Relaxed surfaces of FeNi (Fd-3m)

Miller indices refer to the conventional cell with roughly a = 7.1 Å. A slab's termination, or an adsorbate's site, needn't be the most stable one. Unless it was free, the lattice is the bulk crystal's, which may come from another functional.

A (111) slab (12 Fe and 12 Ni atoms, net moment 43.5 μB), relaxed in r2SCAN with the first 12 atoms held:
24
Lattice="5.0362 0 0 -2.5181 4.3615 0 0 0 24.4201" pbc="T T F"
Fe 3.777 0.727 5.703
Ni 1.259 0.734 5.913
Ni 0.006 2.904 5.913
Ni 2.512 2.904 5.913
Fe 2.526 0.004 7.865
Fe 5.029 0.004 7.865
Ni 1.259 2.181 7.909
Fe 3.777 2.172 7.865
Ni 0 1.454 9.932
Ni 2.518 1.454 9.932
Fe -1.259 3.635 9.932
Ni 1.259 3.635 9.932
Fe 1.259 0.729 11.987
Ni 3.777 0.727 11.964
Fe 0.002 2.907 11.987
Fe 2.516 2.907 11.987
Ni 2.53 0.007 14.024
Ni 5.024 0.007 14.024
Ni 3.777 2.167 14.024
Fe 1.259 2.181 14.064
Ni -1.259 3.635 15.958
Fe -0.001 1.453 16.117
Fe 2.519 1.453 16.117
Fe 1.259 3.636 16.117

A (111) slab with F added as an adsorbate (1 F, 36 Fe and 36 Ni atoms, net moment 132 μB), relaxed in r2SCAN with the first 36 atoms held:
73
Lattice="0 8.723 0 -7.5543 4.3615 0 0 0 24.4201" pbc="T T F"
Fe -1.259 0.727 5.703
Fe -3.777 5.088 5.703
Fe -6.295 9.45 5.703
Ni -5.03 2.904 5.913
Ni -2.524 2.904 5.913
Ni -6.295 5.095 5.913
Ni -1.259 5.095 5.913
Ni -7.548 7.266 5.913
Ni -5.042 7.266 5.913
Ni -2.512 7.266 5.913
Ni -0.006 7.266 5.913
Ni -3.777 9.457 5.913
Fe -0.008 0.004 7.865
Ni -3.777 2.181 7.909
Fe -1.259 2.172 7.865
Fe -5.029 4.366 7.865
Fe -2.526 4.366 7.865
Ni -6.295 6.542 7.909
Fe -3.777 6.533 7.865
Ni -1.259 6.542 7.909
Fe -7.547 8.727 7.865
Fe -5.044 8.727 7.865
Fe -2.51 8.727 7.865
Fe -6.295 10.895 7.865
Ni -2.518 1.454 9.932
Ni 0 1.454 9.932
Fe -6.295 3.635 9.932
Ni -3.777 3.635 9.932
Fe -1.259 3.635 9.932
Ni -5.036 5.815 9.932
Ni -2.518 5.815 9.932
Ni 0 5.815 9.932
Ni -6.295 7.996 9.932
Fe -3.777 7.996 9.932
Ni -1.259 7.996 9.932
Ni -5.036 10.177 9.932
Ni -1.259 0.726 11.969
Fe -2.522 2.914 11.996
Fe -6.303 5.088 11.996
Ni -3.777 5.088 11.969
Fe -1.259 5.094 11.995
Fe -7.55 7.275 11.996
Fe -5.033 7.262 11.996
Fe -2.513 7.266 11.995
Fe -0.005 7.266 11.995
Ni -6.295 9.45 11.969
Fe -3.77 9.45 11.996
Fe -5.04 11.624 11.996
Ni -1.259 2.162 14.014
Ni -5.021 4.37 14.014
Ni -2.527 4.381 14.042
Ni -3.764 6.524 14.042
Ni -7.545 8.742 14.042
Ni -5.052 8.731 14.014
Ni -2.496 8.72 14.042
Ni -0.022 8.72 14.042
Ni -6.308 10.885 14.042
Fe -3.777 2.18 14.078
Fe -6.295 6.541 14.078
Fe -1.259 6.542 14.109
Ni -1.259 3.591 15.949
Ni -6.258 3.655 15.949
Ni -3.814 8.016 15.949
Fe -3.766 3.635 16.118
Fe -7.551 5.803 16.118
Fe -5.029 5.822 16.118
Fe -6.306 7.997 16.118
Fe -5.043 10.184 16.118
Fe -2.522 10.165 16.118
Fe -2.55 5.796 16.205
Fe -1.259 8.031 16.207
Fe -7.522 10.157 16.205
F -1.258 6.54 17.613

A (111) slab (36 Fe and 36 Ni atoms, net moment 132.1 μB), relaxed in r2SCAN with the first 36 atoms held:
72
Lattice="0 8.723 0 -7.5543 4.3615 0 0 0 24.4201" pbc="T T F"
Fe -1.259 0.727 5.703
Fe -3.777 5.088 5.703
Fe -6.295 9.45 5.703
Ni -5.03 2.904 5.913
Ni -2.524 2.904 5.913
Ni -6.295 5.095 5.913
Ni -1.259 5.095 5.913
Ni -7.548 7.266 5.913
Ni -5.042 7.266 5.913
Ni -2.512 7.266 5.913
Ni -0.006 7.266 5.913
Ni -3.777 9.457 5.913
Fe -0.008 0.004 7.865
Ni -3.777 2.181 7.909
Fe -1.259 2.172 7.865
Fe -5.029 4.366 7.865
Fe -2.526 4.366 7.865
Ni -6.295 6.542 7.909
Fe -3.777 6.533 7.865
Ni -1.259 6.542 7.909
Fe -7.547 8.727 7.865
Fe -5.044 8.727 7.865
Fe -2.51 8.727 7.865
Fe -6.295 10.895 7.865
Ni -2.518 1.454 9.932
Ni 0 1.454 9.932
Fe -6.295 3.635 9.932
Ni -3.777 3.635 9.932
Fe -1.259 3.635 9.932
Ni -5.036 5.815 9.932
Ni -2.518 5.815 9.932
Ni 0 5.815 9.932
Ni -6.295 7.996 9.932
Fe -3.777 7.996 9.932
Ni -1.259 7.996 9.932
Ni -5.036 10.177 9.932
Ni -1.259 0.726 11.972
Fe -2.519 2.907 11.994
Fe -6.296 5.089 11.994
Ni -3.777 5.088 11.972
Fe -1.259 5.091 11.994
Fe -7.553 7.269 11.994
Fe -5.037 7.268 11.994
Fe -2.516 7.267 11.994
Fe -0.003 7.267 11.994
Ni -6.295 9.449 11.972
Fe -3.777 9.451 11.994
Fe -5.035 11.629 11.994
Ni -1.259 2.166 14.031
Ni -5.024 4.368 14.031
Ni -2.53 4.369 14.033
Ni -3.776 6.527 14.033
Ni -7.542 8.73 14.033
Ni -5.049 8.729 14.031
Ni -2.505 8.729 14.033
Ni -0.013 8.729 14.033
Ni -6.296 10.889 14.033
Fe -3.777 2.18 14.076
Fe -6.295 6.541 14.076
Fe -1.259 6.542 14.082
Ni -6.29 3.636 15.969
Ni -1.259 3.628 15.969
Ni -3.782 7.998 15.969
Fe -0.002 1.448 16.135
Fe -3.774 3.637 16.135
Fe -5.032 5.815 16.135
Fe -2.519 5.814 16.138
Fe -6.298 7.998 16.135
Fe -1.259 7.995 16.14
Fe -7.553 10.175 16.138
Fe -5.041 10.176 16.135
Fe -2.516 10.171 16.135
